Relaxed point defects in TeSSeCdHg2 (Cc)

Each is one defect in a periodic cell, named by the atoms that it adds and removes. Nearby atoms may have rearranged, and its site needn't be the most stable one. Unless it was free, the lattice is the bulk crystal's, which may come from another functional.

S in place of one Hg atom (Cd8Hg15S9Se8Te8, charge +1, atomic moments summing to 0.6 μB), loosely relaxed in r2SCAN+rVV10:
48
Lattice="-6.2905 6.5459 7.1254 -6.2905 -6.5459 7.1254 8.8303 6.5459 7.1169" pbc="T T T"
Te -1.177 -1.15 3.519
Se -1.396 3.25 3.595
Hg 1.15 3.076 4.274
Hg -2.662 1.044 4.397
Se 1.149 3.127 7.002
Te -6.293 -5.285 7.139
S -2.538 5.533 7.132
S 5.075 5.472 7.12
S -6.333 -0.973 7.289
Te -2.644 0.81 7.274
Hg 7.573 5.413 7.808
S -3.284 -1.556 7.927
Hg -0.075 5.277 7.927
Hg 3.613 3.521 7.964
Hg -4.053 3.708 8.048
Cd 0.101 0.965 8.122
Cd 3.919 7.469 8.176
Se -3.659 3.392 10.648
S -3.763 7.634 10.582
Te -3.825 -1.065 10.679
S -7.645 1.046 10.727
S 0.022 0.983 10.659
Se 3.606 3.449 10.661
Te 0.031 5.429 10.7
S 3.737 7.53 10.706
Hg -9.003 3.141 11.17
Hg -5.198 1.39 11.306
Hg -1.323 7.766 11.387
Hg 2.485 1.159 11.466
Hg 2.545 9.658 11.468
Hg -1.105 3.048 11.602
Cd -4.814 5.566 11.649
Cd -8.693 -1.068 11.713
Cd -1.162 -1.012 11.708
Cd 2.594 5.591 11.924
Te -4.963 0.99 14.123
Se -8.47 3.264 14.105
S -4.964 5.55 14.184
Te -1.288 7.799 14.196
Se 2.458 9.683 14.181
Se -1.326 3.124 14.253
Hg -2.474 5.408 14.913
Hg 1.15 3.618 15.101
Cd -9.916 1.141 15.158
Hg -5.849 3.395 15.16
Cd 1.285 7.54 15.282
Te -2.465 5.426 17.743
Se -6.285 3.388 17.77

S in place of one Cd atom (Cd7Hg16S9Se8Te8, charge +2), relaxed in r2SCAN+rVV10:
48
Lattice="-6.2905 6.5459 7.1254 -6.2905 -6.5459 7.1254 8.8303 6.5459 7.1169" pbc="T T T"
Te -1.239 -1.111 3.636
Hg -2.653 1.246 4.247
Hg 1.349 2.893 4.495
Se -2.846 -3.378 6.909
Te -2.435 1.153 7.079
Se -6.243 3.187 7.114
Se 1.277 3.231 7.15
S -2.502 5.489 7.088
S 5.205 5.575 7.12
Hg 3.826 3.553 7.839
Hg -0.124 5.375 7.877
Hg -3.907 -0.979 8.003
Hg -3.741 3.515 7.992
Cd 0.179 1.047 8.16
Se 3.73 3.408 10.568
Se -7.468 -3.242 10.669
Te -3.763 -1.248 10.745
S -7.562 0.973 10.68
S 0.017 1.033 10.707
Se -3.791 3.309 10.675
Te 0.035 5.407 10.678
S -3.94 7.388 10.698
S 3.744 7.613 10.68
Se -0.134 9.775 10.799
Hg 2.523 1.164 11.161
Hg -8.864 3.05 11.167
Hg -5.079 1.131 11.331
Hg -1.576 7.542 11.38
Hg -1.268 3.101 11.503
Hg 2.41 9.637 11.542
Cd -8.634 -1.115 11.707
Cd -1.101 -1.008 11.682
Cd 2.656 5.556 11.684
Cd -4.895 5.402 11.855
Te 2.584 1.304 14.125
Te -4.954 1.057 14.171
Se -1.243 3.175 14.225
S 2.525 5.567 14.224
Te -1.212 7.724 14.205
S -5.029 5.475 14.375
S -10.19 1.467 14.813
Hg -2.492 5.406 14.988
Hg 1.365 11.877 15.091
Hg 1.168 3.667 15.18
Cd 1.392 7.608 15.248
Cd -2.336 0.992 15.271
Hg -5.826 3.336 15.41
Te -2.46 5.342 17.82

S in place of one Cd atom (Cd7Hg16S9Se8Te8, charge +1, atomic moments summing to 0.7 μB), relaxed in r2SCAN+rVV10:
48
Lattice="-6.2905 6.5459 7.1254 -6.2905 -6.5459 7.1254 8.8303 6.5459 7.1169" pbc="T T T"
Te -1.236 -1.123 3.627
Hg -2.633 1.233 4.274
Hg 1.342 2.899 4.479
Se -2.831 -3.391 6.874
Te -2.461 1.13 7.096
Se -6.225 3.195 7.131
Se 1.29 3.198 7.141
S -2.499 5.543 7.1
S 5.199 5.585 7.114
Hg 3.847 3.544 7.829
Hg -0.131 5.313 7.87
Hg -3.86 -1.085 7.978
Hg -3.681 3.533 7.961
Cd 0.159 1.034 8.149
Se 3.722 3.421 10.545
Se -7.483 -3.228 10.672
Te -3.776 -1.232 10.74
S -7.556 0.965 10.665
S 0.012 1.031 10.695
Se -3.778 3.329 10.655
Te 0.069 5.392 10.669
S -3.902 7.392 10.728
S 3.754 7.615 10.673
Se -0.123 9.79 10.806
Hg 2.534 1.161 11.142
Hg -8.877 3.031 11.162
Hg -5.074 1.167 11.335
Hg -1.529 7.528 11.397
Hg -1.262 3.107 11.509
Hg 2.421 9.63 11.576
Cd -8.624 -1.101 11.736
Cd -1.12 -1.001 11.681
Cd 2.679 5.563 11.704
Cd -4.895 5.406 11.845
Te 2.502 1.329 14.08
Te -4.99 1.049 14.169
Se -1.276 3.174 14.219
S 2.534 5.556 14.236
Te -1.198 7.709 14.214
S -5.037 5.469 14.368
S -10.316 1.586 14.908
Hg -2.504 5.405 15.014
Hg 1.381 11.904 15.083
Hg 1.147 3.656 15.178
Cd 1.415 7.604 15.239
Cd -2.373 0.991 15.256
Hg -5.832 3.331 15.413
Te -2.448 5.334 17.828

Se in place of one Hg atom (Cd8Hg15S8Se9Te8, charge +2), loosely relaxed in r2SCAN+rVV10:
48
Lattice="-6.2905 6.5459 7.1254 -6.2905 -6.5459 7.1254 8.8303 6.5459 7.1169" pbc="T T T"
Te -1.166 -1.139 3.507
Se -1.363 3.321 3.615
Hg -2.643 1.081 4.24
Hg 1.153 2.984 4.291
Se 1.207 3.126 6.993
Te -6.273 -5.35 7.126
S -2.524 5.511 7.149
S 5.021 5.489 7.062
Te -2.568 0.963 7.211
Hg 7.495 5.387 7.795
Se -3.715 -1.363 7.918
Hg -0.066 5.236 7.916
Hg 3.7 3.478 7.975
Hg -3.991 3.624 7.99
Cd 0.207 0.965 8.146
Te -3.811 -1.082 10.6
Se -3.648 3.394 10.626
S -3.735 7.604 10.612
S 0.023 1.022 10.658
Se 3.674 3.42 10.668
Te 0.036 5.413 10.679
S 3.746 7.551 10.677
S -7.644 1.061 10.758
Hg -5.217 1.464 11.323
Hg -8.942 3.18 11.336
Hg 2.483 1.174 11.443
Hg -1.299 7.734 11.412
Hg 2.552 9.654 11.505
Hg -1.135 3.07 11.62
Cd -4.808 5.542 11.65
Cd -8.723 -1.024 11.742
Cd -1.062 -1.022 11.663
Cd 2.611 5.575 11.809
Te -5.003 0.986 14.104
S -4.962 5.528 14.18
Te -1.262 7.747 14.208
Se 2.458 9.693 14.197
Se -1.304 3.136 14.259
Se -8.579 3.33 14.296
S 2.385 5.56 14.33
Hg -2.491 5.384 14.955
Hg 1.181 3.465 15.146
Cd -9.914 1.08 15.2
Hg -5.846 3.396 15.17
Cd -2.403 0.95 15.261
Cd 1.296 7.595 15.331
Se -6.269 3.346 17.767
Te -2.477 5.423 17.763

Se in place of one Hg atom (Cd8Hg15S8Se9Te8, charge +1, atomic moments summing to 0.6 μB), relaxed in r2SCAN+rVV10:
48
Lattice="-6.2905 6.5459 7.1254 -6.2905 -6.5459 7.1254 8.8303 6.5459 7.1169" pbc="T T T"
Te -1.202 -1.139 3.538
Hg -2.661 1.112 4.256
Hg 1.162 3.03 4.32
Se 1.205 3.162 7.024
Te -6.293 -5.331 7.129
S -2.545 5.486 7.131
S 5.057 5.492 7.115
S -6.357 -0.974 7.213
Te -2.527 1.044 7.163
Hg 7.537 5.399 7.831
Hg -0.078 5.296 7.894
Se -3.331 -1.401 8.029
Hg -3.936 3.527 7.98
Hg 3.698 3.492 7.962
Cd 0.163 1.003 8.142
Se -3.709 3.395 10.646
S -3.769 7.603 10.622
Se -7.645 -3.228 10.689
Te -3.819 -1.075 10.733
S -7.643 1.046 10.698
S 0.005 1.01 10.672
Se 3.652 3.42 10.659
Te 0.019 5.417 10.671
S 3.719 7.555 10.685
Hg -5.212 1.388 11.334
Hg -8.958 3.145 11.313
Hg -1.312 7.743 11.396
Hg 2.477 1.17 11.454
Hg 2.536 9.665 11.511
Hg -1.174 3.072 11.582
Cd -8.701 -1.037 11.716
Cd -1.124 -1.016 11.7
Cd -4.852 5.55 11.673
Cd 2.597 5.569 11.84
Te -4.978 1.01 14.133
Se -8.554 3.14 14.143
Se -1.301 3.145 14.247
S -4.997 5.536 14.212
Te -1.292 7.75 14.199
Se 2.459 9.705 14.207
Hg -2.512 5.379 14.953
Hg -5.959 3.395 15.142
Hg 1.215 3.562 15.072
Cd -9.941 1.046 15.199
Cd -2.379 0.961 15.268
Cd 1.299 7.554 15.255
Se -6.294 3.372 17.772
Te -2.482 5.426 17.766

Se in place of one Cd atom (Cd7Hg16S8Se9Te8, charge +2), relaxed in r2SCAN+rVV10:
48
Lattice="-6.2905 6.5459 7.1254 -6.2905 -6.5459 7.1254 8.8303 6.5459 7.1169" pbc="T T T"
Te -1.275 -1.115 3.67
Hg -2.695 1.249 4.238
Hg 1.208 3.113 4.582
S -2.579 5.626 6.999
Te -6.146 -5.419 7.09
S -6.238 -1.047 7.102
Te -2.422 1.12 7.072
S 5.159 5.536 7.147
Se 1.187 3.255 7.213
Hg 3.748 3.527 7.87
Hg -3.818 -1.147 7.956
Hg -3.785 3.387 8.015
Hg 0.008 5.499 7.99
Cd 0.195 1 8.184
S -7.516 1.034 10.608
Se 3.685 3.428 10.598
S 3.721 7.6 10.636
Se -7.549 -3.195 10.687
Te -3.736 -1.177 10.721
S 0.052 1.021 10.721
Se -3.723 3.44 10.661
Te -0.047 5.504 10.741
S -3.997 7.6 10.792
Se -0.146 9.829 10.758
Hg -8.93 3.03 11.144
Hg -5.021 1.24 11.222
Hg 2.563 1.162 11.229
Cd -8.703 -0.989 11.527
Hg -1.201 3.082 11.493
Hg -1.618 7.697 11.477
Hg 2.37 9.583 11.507
Cd -1.095 -0.987 11.734
Cd 2.612 5.582 11.687
Cd -4.921 5.505 11.804
Te -4.967 1.149 14.08
Se -8.868 2.984 14.06
Se -1.166 3.128 14.203
Se 2.577 9.715 14.186
S -5.018 5.472 14.328
Te -1.241 7.706 14.265
Se -9.872 1.047 14.991
Hg -2.493 5.317 14.954
Cd -2.377 0.996 15.228
Hg 1.255 3.573 15.166
Cd 1.42 7.55 15.176
Hg 1.285 11.779 15.158
Hg -6.009 3.363 15.332
Te -2.516 5.317 17.772

Se in place of one Cd atom (Cd7Hg16S8Se9Te8, charge +1, atomic moments summing to 0.7 μB), relaxed in r2SCAN+rVV10:
48
Lattice="-6.2905 6.5459 7.1254 -6.2905 -6.5459 7.1254 8.8303 6.5459 7.1169" pbc="T T T"
Te -1.24 -1.103 3.591
Hg -2.651 1.226 4.248
Hg 1.238 3.01 4.54
S -2.381 5.501 7.011
S -6.236 -1.019 7.112
Te -2.486 1.123 7.078
S 5.095 5.524 7.131
Se 1.233 3.217 7.191
Hg 3.798 3.46 7.926
Hg -3.794 -1.207 7.957
Hg -3.765 3.448 8.012
Hg 0.108 5.452 8.034
Cd 0.141 1.008 8.143
S -7.546 1.042 10.633
Se 3.703 3.361 10.638
Se -7.538 -3.207 10.652
Te -3.785 -1.199 10.726
S -0.025 1.019 10.684
Se -3.77 3.422 10.675
S -3.97 7.542 10.714
S 3.738 7.591 10.652
Te -0.013 5.486 10.776
Se -0.1 9.83 10.781
Hg -5.056 1.212 11.271
Hg -8.883 3.098 11.27
Hg 2.432 1.175 11.42
Hg -1.619 7.702 11.427
Hg -1.236 3.093 11.492
Hg 2.459 9.636 11.496
Cd -8.663 -1.033 11.566
Cd -1.142 -1.007 11.706
Cd 2.66 5.542 11.688
Cd -4.915 5.527 11.825
Te -4.948 1.147 14.116
Se -8.75 3.12 14.067
Te 2.514 1.204 14.243
Se -1.252 3.191 14.21
Te -1.198 7.69 14.232
Se 2.576 9.742 14.194
S -5.062 5.455 14.346
Se -9.853 1.012 14.652
Hg -2.55 5.387 15.009
Hg 1.196 3.615 15.117
Hg 1.254 11.84 15.051
Cd -2.354 1.016 15.241
Cd 1.446 7.576 15.208
Hg -6.114 3.342 15.314
Te -2.508 5.405 17.823

Te in place of one Hg atom (Cd8Hg15S8Se8Te9, charge +2), loosely relaxed in r2SCAN+rVV10:
48
Lattice="-6.2905 6.5459 7.1254 -6.2905 -6.5459 7.1254 8.8303 6.5459 7.1169" pbc="T T T"
Te -1.181 -1.133 3.538
Hg -2.626 1.123 4.226
Hg 1.175 2.984 4.337
Se 1.209 3.15 7.027
Te -6.25 -5.364 7.117
S -2.543 5.474 7.133
S 5.039 5.496 7.084
Te -2.498 1.065 7.174
Te -3.855 -1.37 7.844
Hg 7.51 5.397 7.838
Hg -0.081 5.281 7.879
Hg -3.947 3.538 7.985
Hg 3.719 3.484 7.964
Cd 0.238 0.979 8.176
Se -3.696 3.39 10.638
S -3.747 7.596 10.625
Se -7.62 -3.201 10.71
Te -3.793 -1.086 10.69
S -7.625 1.045 10.736
S 0.025 1.034 10.681
Se 3.716 3.414 10.669
Te 0.01 5.418 10.656
S 3.753 7.569 10.678
Hg 2.498 1.194 11.442
Hg -5.199 1.413 11.361
Hg -8.895 3.158 11.401
Hg -1.306 7.734 11.414
Hg 2.552 9.66 11.51
Hg -1.177 3.086 11.574
Cd -8.722 -1.027 11.728
Cd -1.034 -1.02 11.681
Cd -4.832 5.545 11.666
Cd 2.594 5.567 11.721
Te -4.981 1.006 14.136
Se -8.533 3.175 14.241
Se -1.31 3.152 14.233
S -4.975 5.53 14.202
Te -1.287 7.736 14.202
Se 2.462 9.718 14.202
S 2.287 5.583 14.264
Hg -2.503 5.378 14.977
Hg 1.175 3.413 15.122
Cd -9.898 1.035 15.208
Hg -5.884 3.405 15.177
Cd -2.376 0.966 15.255
Cd 1.268 7.649 15.319
Se -6.274 3.345 17.784
Te -2.487 5.427 17.778

Te in place of one Hg atom (Cd8Hg15S8Se8Te9, charge +1, atomic moments summing to 0.6 μB), loosely relaxed in r2SCAN+rVV10:
48
Lattice="-6.2905 6.5459 7.1254 -6.2905 -6.5459 7.1254 8.8303 6.5459 7.1169" pbc="T T T"
Te -1.234 -1.081 3.531
Hg 1.203 3.061 4.416
Hg -2.585 1.183 4.484
Te -6.264 -5.321 7.119
Se 1.215 3.182 7.089
S -2.549 5.465 7.079
S 5.045 5.503 7.056
Te -2.599 0.973 7.257
Hg 7.511 5.438 7.835
Te -4.132 -1.89 7.939
Hg -3.791 3.411 7.923
Hg -0.121 5.332 7.863
Hg 3.724 3.498 7.986
Cd 0.093 1.023 8.12
Se -3.717 3.432 10.627
Te 0.012 5.426 10.648
S -3.776 7.617 10.641
Se -7.594 -3.215 10.684
Te -3.77 -1.099 10.672
S -7.592 1.052 10.694
S 0.039 1.054 10.666
Se 3.765 3.422 10.684
S 3.809 7.598 10.689
Hg -5.155 1.396 11.344
Hg 2.506 1.212 11.438
Hg -1.324 7.746 11.393
Hg -1.21 3.083 11.546
Hg -8.829 3.161 11.467
Hg 2.554 9.653 11.537
Cd -1.015 -1.013 11.646
Cd -8.687 -1.029 11.669
Cd -4.889 5.562 11.659
Cd 2.621 5.597 11.68
Te -4.935 1.004 14.128
Se -8.47 3.023 14.237
Se -1.371 3.175 14.212
S -4.984 5.589 14.202
S 2.249 5.589 14.22
Te -1.256 7.772 14.193
Se 2.515 9.792 14.214
Hg -2.512 5.439 14.975
Hg -5.842 3.426 15.125
Hg 1.096 3.45 15.107
Cd -9.91 0.974 15.226
Cd -2.34 0.964 15.282
Cd 1.332 7.704 15.274
Se -6.254 3.344 17.752
Te -2.485 5.437 17.776

Te in place of one Cd atom (Cd7Hg16S8Se8Te9, charge +2), relaxed in r2SCAN+rVV10:
48
Lattice="-6.2905 6.5459 7.1254 -6.2905 -6.5459 7.1254 8.8303 6.5459 7.1169" pbc="T T T"
Te -1.254 -1.12 3.646
Hg -2.679 1.205 4.286
Hg 1.148 3.256 4.579
S -2.499 5.441 6.917
Te -6.16 -5.435 7.092
Te -2.422 1.107 7.094
Se 1.229 3.208 7.214
S 5.131 5.54 7.15
Hg -3.858 -1.127 7.947
Hg 3.796 3.498 7.893
Hg -0.004 5.428 7.925
Hg -3.799 3.353 7.989
Cd 0.184 0.983 8.196
Se -7.563 -3.248 10.623
S -7.514 1.034 10.616
Se 3.714 3.431 10.623
Te -3.728 -1.122 10.713
S 0.041 1.035 10.736
Se -3.756 3.444 10.651
Te -0.052 5.479 10.691
S 3.734 7.594 10.655
S -3.946 7.697 10.889
Hg 2.556 1.179 11.225
Hg -8.895 3.036 11.207
Hg -5.042 1.256 11.329
Cd -8.674 -1.032 11.456
Hg -1.238 3.095 11.491
Hg -1.466 7.747 11.491
Hg 2.407 9.604 11.484
Cd -1.09 -0.994 11.738
Cd 2.59 5.581 11.673
Cd -4.91 5.536 11.781
Te -4.981 1.144 14.149
Se -8.862 3.131 14.1
Se -1.188 3.129 14.196
S 2.56 5.511 14.21
Se 2.55 9.726 14.174
S -5.039 5.467 14.305
Te -1.252 7.668 14.276
Hg -2.543 5.285 14.962
Hg 1.273 3.532 15.088
Hg 1.263 11.799 15.128
Te -9.79 0.956 15.219
Cd -2.373 1.008 15.246
Hg -6.208 3.381 15.188
Cd 1.411 7.568 15.18
Se -6.394 3.337 17.821
Te -2.513 5.339 17.774

Te in place of one Cd atom (Cd7Hg16S8Se8Te9, charge +1, atomic moments summing to 0.6 μB), relaxed in r2SCAN+rVV10:
48
Lattice="-6.2905 6.5459 7.1254 -6.2905 -6.5459 7.1254 8.8303 6.5459 7.1169" pbc="T T T"
Te -1.286 -1.143 3.581
Hg -2.639 1.202 4.286
Hg 1.06 3.223 4.509
S -2.404 5.394 6.933
Te -6.123 -5.407 7.148
Te -2.478 1.097 7.098
S 5.078 5.536 7.129
Se 1.283 3.141 7.153
Hg -3.873 -1.197 7.923
Hg 3.825 3.478 7.927
Hg 0.086 5.341 7.91
Hg 7.551 5.424 7.887
Hg -3.837 3.381 7.961
Cd 0.141 0.987 8.168
Te -3.037 7.481 8.271
Se -7.635 -3.2 10.582
S -7.514 1.043 10.638
Se -3.772 3.439 10.635
Se 3.654 3.371 10.631
Te -3.764 -1.144 10.7
S -0.024 1.029 10.701
Te -0.029 5.481 10.69
S 3.746 7.591 10.656
S -3.918 7.685 10.898
Hg -8.944 3.036 11.188
Hg -5.031 1.248 11.38
Cd -8.734 -0.998 11.479
Hg 2.422 1.177 11.484
Hg -1.245 3.11 11.487
Hg -1.428 7.767 11.538
Hg 2.46 9.621 11.505
Cd -1.122 -1.018 11.714
Cd -4.959 5.527 11.738
Cd 2.623 5.568 11.679
Se -8.797 3.163 14.064
Te -5.001 1.155 14.19
Se -1.255 3.161 14.186
S 2.536 5.489 14.215
Se 2.502 9.763 14.193
S -5.032 5.5 14.27
Te -1.202 7.663 14.307
Hg 1.263 3.406 14.979
Hg -2.556 5.319 14.98
Hg -6.265 3.453 15.138
Cd -2.385 1.018 15.242
Cd 1.461 7.56 15.208
Se -6.359 3.34 17.802
Te -2.565 5.408 17.781

Hg in place of one S atom (Cd8Hg17S7Se8Te8, charge +2), relaxed in r2SCAN+rVV10:
48
Lattice="-6.2905 6.5459 7.1254 -6.2905 -6.5459 7.1254 8.8303 6.5459 7.1169" pbc="T T T"
Te -1.325 -1.113 3.572
Hg 1.28 3.05 4.313
Hg -2.526 1.289 4.357
Se 1.166 3.237 7.026
Te -2.534 1.083 7.129
Hg 5.018 5.42 7.053
S -2.562 5.51 7.134
Hg -3.875 -1.246 7.876
Hg -3.759 3.424 7.94
Hg -0.153 5.337 7.987
Cd 0.112 1.045 8.05
Hg 3.439 2.988 8.248
S 0.06 1.136 10.614
Se -3.814 3.417 10.63
S -3.822 7.529 10.648
Se -7.534 -3.137 10.672
Te -3.749 -1.131 10.692
S -7.526 0.996 10.709
Te 0.01 5.413 10.742
Se 3.833 3.415 10.766
S 3.821 7.588 10.767
Cd -1.024 -1.019 11.135
Hg -5.048 1.246 11.358
Hg 2.517 1.182 11.39
Hg -1.398 7.742 11.366
Hg -1.338 3.087 11.488
Hg 2.554 9.693 11.529
Hg -8.728 3.03 11.57
Cd -8.673 -1.016 11.739
Cd -4.977 5.528 11.714
Cd 2.624 5.569 11.726
Te -5.041 1.037 14.173
Te 2.52 1.236 14.183
Se -8.823 3.165 14.236
Se -1.281 3.197 14.181
S -5.055 5.513 14.245
Te -1.2 7.689 14.178
Se 2.532 9.637 14.199
S 2.508 5.507 14.259
Hg -6.272 3.401 14.981
Hg -2.599 5.388 14.962
Hg 1.18 3.518 15.127
Hg 1.716 11.897 15.111
Cd -9.972 1.015 15.234
Cd 1.383 7.523 15.306
Cd -2.64 1.407 15.46
Se -6.231 3.261 17.711
Te -2.445 5.424 17.763

Hg in place of one S atom (Cd8Hg17S7Se8Te8, charge -2), relaxed in r2SCAN+rVV10:
48
Lattice="-6.2905 6.5459 7.1254 -6.2905 -6.5459 7.1254 8.8303 6.5459 7.1169" pbc="T T T"
Te -1.255 -1.21 3.123
Hg -2.429 0.959 4.31
Hg 1.161 3.027 4.473
Te -2.466 1.109 7.134
Se 1.472 3.187 7.112
S -6.342 -1.034 7.216
S -2.498 5.485 7.158
Te -6.36 -5.732 7.393
Se -6.414 3.347 7.363
Hg -3.85 -1.201 7.918
Hg -3.839 3.418 7.91
Hg -0.018 5.195 7.873
Cd 0.245 1.072 8.018
Hg 3.68 4.811 8.413
Cd 3.611 7.594 8.452
S 0.164 1.07 10.565
Se -7.615 -3.204 10.724
Te -3.705 -1.191 10.742
S -7.577 1.018 10.72
Se -3.772 3.365 10.671
Te 0.029 5.391 10.729
S -3.768 7.553 10.729
Se 3.75 3.237 10.813
S 3.777 7.617 10.974
Cd -0.934 -1.1 11.251
Hg -5.091 1.179 11.35
Hg -1.258 3.005 11.491
Hg -8.785 3.243 11.525
Cd -5.079 5.52 11.621
Hg -1.307 7.719 11.605
Cd -8.771 -1.008 11.72
Hg 2.638 1.056 11.757
Cd 2.693 5.44 11.781
Hg 2.66 9.76 11.863
Hg -0.494 0.256 13.812
Hg -0.388 10.572 13.802
Te -5.12 1.105 14.186
Se -8.881 3.153 14.246
S -5.02 5.516 14.167
Se -1.231 2.971 14.269
Te -1.372 7.932 14.401
Hg -2.298 5.336 14.599
Hg -6.312 3.506 14.949
Hg 1.474 3.321 15.119
Cd -9.945 0.978 15.295
Cd 1.325 7.58 15.256
Se -6.13 3.174 17.644
Te -2.497 5.371 17.657

Hg in place of one S atom (Cd8Hg17S7Se8Te8, charge -1, atomic moments summing to 0.7 μB), relaxed in r2SCAN+rVV10:
48
Lattice="-6.2905 6.5459 7.1254 -6.2905 -6.5459 7.1254 8.8303 6.5459 7.1169" pbc="T T T"
Te -1.227 -1.154 3.045
Hg -2.385 0.97 4.323
Hg 1.207 3.066 4.454
Te -2.449 1.134 7.135
Se 1.379 3.233 7.131
S -2.568 5.489 7.142
Te -6.335 -5.653 7.235
S -6.322 -1.04 7.238
Se -6.409 3.299 7.313
Hg -3.816 -1.184 7.915
Hg -0.142 5.236 7.915
Hg -3.846 3.404 7.965
Cd 0.248 1.053 8.082
Hg 3.614 4.57 8.294
Cd 3.598 7.522 8.433
S 0.142 1.077 10.635
Se -7.588 -3.193 10.734
Te -3.676 -1.164 10.746
S -7.571 1.031 10.721
Se -3.769 3.369 10.696
Te 0.017 5.386 10.748
S -3.771 7.571 10.719
Se 3.811 3.362 10.78
S 3.819 7.584 10.923
Cd -0.925 -1.098 11.29
Hg -5.093 1.186 11.362
Hg -8.681 3.29 11.496
Hg 2.676 1.107 11.584
Hg -1.265 3.027 11.58
Cd -5.077 5.534 11.602
Hg -1.321 7.708 11.617
Cd -8.762 -1.001 11.704
Cd 2.659 5.495 11.819
Hg 2.703 9.74 11.812
Hg -0.33 10.507 13.827
Hg -0.434 0.198 14.024
Te -5.125 1.071 14.21
Se -8.876 3.159 14.206
S -5.066 5.514 14.156
Se -1.256 2.97 14.315
Te -1.403 7.872 14.412
Hg -2.385 5.297 14.575
Hg -6.321 3.487 14.982
Hg 1.434 3.337 15.146
Cd -9.951 1.001 15.297
Cd 1.311 7.557 15.257
Te -2.479 5.367 17.624
Se -6.138 3.176 17.683

Hg in place of one Se atom (Cd8Hg17S8Se7Te8, charge +2), relaxed in r2SCAN+rVV10:
48
Lattice="-6.2905 6.5459 7.1254 -6.2905 -6.5459 7.1254 8.8303 6.5459 7.1169" pbc="T T T"
Te -1.202 -1.166 3.556
Hg -2.545 1.115 4.328
Hg 1.219 3.106 4.472
S -6.285 -0.99 7.13
Te -2.521 1.173 7.114
Se 1.216 3.193 7.137
S 5.046 5.492 7.104
S -2.501 5.558 7.133
Hg -3.781 -1.176 7.859
Hg -3.802 3.521 7.905
Hg 7.477 5.286 7.904
Hg -0.031 5.412 7.89
Hg 3.732 3.422 7.951
Cd 0.1 0.988 8.08
Hg -7.102 -3.101 8.168
Cd 3.713 7.239 8.264
Se -3.829 3.357 10.633
Se 3.791 3.371 10.634
Se -7.607 -3.195 10.719
Te -3.761 -1.17 10.66
S 0.045 0.974 10.652
S -7.549 1.054 10.707
Te 0.029 5.432 10.726
S -3.853 7.607 10.651
S 3.799 7.573 10.724
Hg -1.291 3.031 11.01
Hg -1.426 7.744 11.331
Hg -5.077 1.136 11.389
Hg 2.54 1.186 11.354
Hg -8.828 3.098 11.527
Hg 2.421 9.563 11.523
Cd -8.641 -0.974 11.722
Cd -1.161 -1.008 11.698
Cd -4.869 5.545 11.689
Cd 2.682 5.498 11.715
Te -1.129 7.745 14.149
Te 2.489 1.074 14.161
Te -5.011 1.216 14.206
Se -8.854 3.171 14.211
Hg -1.217 3.247 14.173
S -5.071 5.467 14.224
Se 2.524 9.724 14.199
Cd -9.994 1.02 15.235
Hg -6.393 3.461 15.155
Hg -2.794 5.849 15.193
Cd 1.448 7.587 15.311
Se -6.34 3.362 17.809
Te -2.461 5.315 17.854

Hg in place of one Se atom (Cd8Hg17S8Se7Te8, charge -2), relaxed in r2SCAN+rVV10:
48
Lattice="-6.2905 6.5459 7.1254 -6.2905 -6.5459 7.1254 8.8303 6.5459 7.1169" pbc="T T T"
Te -1.236 -1.104 3.57
Se -1.178 3.428 3.946
Hg -2.561 1.218 4.391
Hg 1.405 3.052 4.566
S -2.641 5.645 7.129
Te -2.5 1.113 7.213
Se 1.296 3.225 7.228
S 5.055 5.412 7.157
Hg -0.12 5.408 7.64
Hg -3.978 -1.191 7.846
Hg -3.875 3.485 7.781
Hg 7.67 5.502 7.851
Cd 0.219 0.952 8.087
Hg 3.901 3.383 8.115
Cd 3.634 7.151 8.402
Se -3.891 3.45 10.486
Te 0.111 5.523 10.475
S 0.041 1.105 10.621
Te -3.759 -1.122 10.698
S -7.572 1.08 10.67
S -3.71 7.579 10.714
Se 3.697 3.351 10.796
S 3.75 7.61 10.844
Hg -5.065 1.252 11.358
Hg -1.356 3.223 11.4
Hg 2.594 9.926 11.435
Hg -8.886 3.121 11.525
Hg -1.171 7.794 11.531
Hg 2.557 0.951 11.589
Cd -8.841 -0.915 11.704
Cd -1.126 -0.882 11.7
Cd -4.886 5.561 11.78
Cd 2.611 5.54 11.851
Hg -1.661 4.733 13.772
Hg -0.857 1.907 13.884
Se 2.412 9.748 14.135
Te -5.036 1.261 14.202
Te 2.391 1.46 14.325
Se -8.818 3.219 14.255
S -4.819 5.529 14.291
Te -1.381 7.542 14.307
S 2.405 5.4 14.357
Hg -6.302 3.681 15.079
Cd 1.312 7.541 15.188
Cd -10.09 1.123 15.288
Hg 0.277 3.833 15.707
Te -2.422 5.493 17.371
Se -6.302 3.472 17.786

Hg in place of one Se atom (Cd8Hg17S8Se7Te8, charge -4), loosely relaxed in r2SCAN+rVV10:
48
Lattice="-6.2905 6.5459 7.1254 -6.2905 -6.5459 7.1254 8.8303 6.5459 7.1169" pbc="T T T"
Te -1.341 -1.099 3.522
Hg -2.575 1.367 4.167
Hg 1.215 3.07 4.328
Te -2.381 1.342 7.008
Se 1.423 3.263 7.03
S -2.521 5.456 7.13
S 5.035 5.519 7.067
S -6.073 -0.892 7.169
Te -6.289 -5.224 7.371
Hg 7.551 5.454 7.787
Hg -3.619 -0.996 7.855
Hg 4.109 3.328 7.893
Hg -4 3.427 7.985
Cd 0.264 1.15 8.095
Hg -0.059 5.216 8.055
Cd -3.632 7.485 8.169
Se -7.494 -3.073 10.486
S 0.151 1.117 10.594
Se -3.735 3.451 10.587
Te -3.735 -1.06 10.686
S -7.56 1.056 10.686
Se 3.74 3.398 10.661
S 3.696 7.537 10.741
S -3.66 7.6 10.729
Te -0.109 5.144 10.783
Hg -5.052 1.356 11.42
Hg 2.639 9.823 11.42
Cd -1.049 -0.895 11.59
Hg -8.893 3.086 11.557
Cd -4.971 5.577 11.623
Hg -1.017 7.672 11.576
Cd -8.684 -1.049 11.719
Hg 2.494 1.212 11.706
Cd 2.541 5.535 11.751
Hg -1.434 2.031 12.78
Hg -2.482 4.63 13.394
Hg 0.719 3.803 13.876
Se 2.353 9.717 14.137
Te -5.168 1.08 14.249
S -5.191 5.597 14.177
Se -8.864 3.181 14.26
Te -1.395 7.345 14.363
Hg -6.294 3.538 15.03
Cd -2.517 0.954 15.243
Cd 1.295 7.498 15.211
Hg -1.358 3.415 15.837
Te -2.444 5.604 17.658
Se -6.285 3.387 17.775
